Relaxed structures: MnRhCoGa

In MnRhCoGa, one Mn atom in 8 was replaced by V or Fe. All runs used one cell of 32 atoms, in which the atoms and the lattice relaxed.

V substituting for Mn in MnRhCoGa (F-43m), 1 in 8, spin-polarized, relaxed in PBEsol:
{"group": "F-43m", "cell": {"a": 11.658}, "sites": [["Co", "16e", 0.1237, 0.1237, 0.1237], ["Co", "16e", 0.1255, 0.1255, 0.6255], ["Ga", "4c", 0.25, 0.25, 0.25], ["Ga", "4d", 0.25, 0.25, 0.75], ["Ga", "24f", 0, 0, 0.252], ["Mn", "4b", 0, 0, 0.5], ["Mn", "24g", 0.0005, 0.25, 0.75], ["Rh", "16e", 0.1229, 0.1229, 0.8771], ["Rh", "16e", 0.1254, 0.1254, 0.3746], ["V", "4a", 0, 0, 0]]}

V substituting for Mn in MnRhCoGa (F-43m), 1 in 8, spin-polarized, relaxed in r2SCAN (doubtful):
{"group": "F-43m", "cell": {"a": 11.775}, "sites": [["Co", "16e", 0.1234, 0.1234, 0.1234], ["Co", "16e", 0.1257, 0.1257, 0.6257], ["Ga", "4c", 0.25, 0.25, 0.25], ["Ga", "4d", 0.25, 0.25, 0.75], ["Ga", "24f", 0, 0, 0.2523], ["Mn", "4b", 0, 0, 0.5], ["Mn", "24g", 0.0005, 0.25, 0.75], ["Rh", "16e", 0.1224, 0.1224, 0.8776], ["Rh", "16e", 0.1254, 0.1254, 0.3746], ["V", "4a", 0, 0, 0]]}

Fe substituting for Mn in MnRhCoGa (F-43m), 1 in 8, spin-polarized, relaxed in PBEsol:
{"group": "F-43m", "cell": {"a": 11.643}, "sites": [["Co", "16e", 0.1239, 0.1239, 0.1239], ["Co", "16e", 0.1251, 0.1251, 0.6251], ["Fe", "4a", 0, 0, 0], ["Ga", "4c", 0.25, 0.25, 0.25], ["Ga", "4d", 0.25, 0.25, 0.75], ["Ga", "24f", 0, 0, 0.2508], ["Mn", "4b", 0, 0, 0.5], ["Mn", "24g", 0.0001, 0.25, 0.75], ["Rh", "16e", 0.1247, 0.1247, 0.8753], ["Rh", "16e", 0.1253, 0.1253, 0.3747]]}

Fe substituting for Mn in MnRhCoGa (F-43m), 1 in 8, spin-polarized, relaxed in r2SCAN:
{"group": "F-43m", "cell": {"a": 11.765}, "sites": [["Co", "16e", 0.1234, 0.1234, 0.1234], ["Co", "16e", 0.1251, 0.1251, 0.6251], ["Fe", "4a", 0, 0, 0], ["Ga", "4c", 0.25, 0.25, 0.25], ["Ga", "4d", 0.25, 0.25, 0.75], ["Ga", "24f", 0, 0, 0.251], ["Mn", "4b", 0, 0, 0.5], ["Mn", "24g", 0.0003, 0.25, 0.75], ["Rh", "16e", 0.1241, 0.1241, 0.8759], ["Rh", "16e", 0.1252, 0.1252, 0.3748]]}
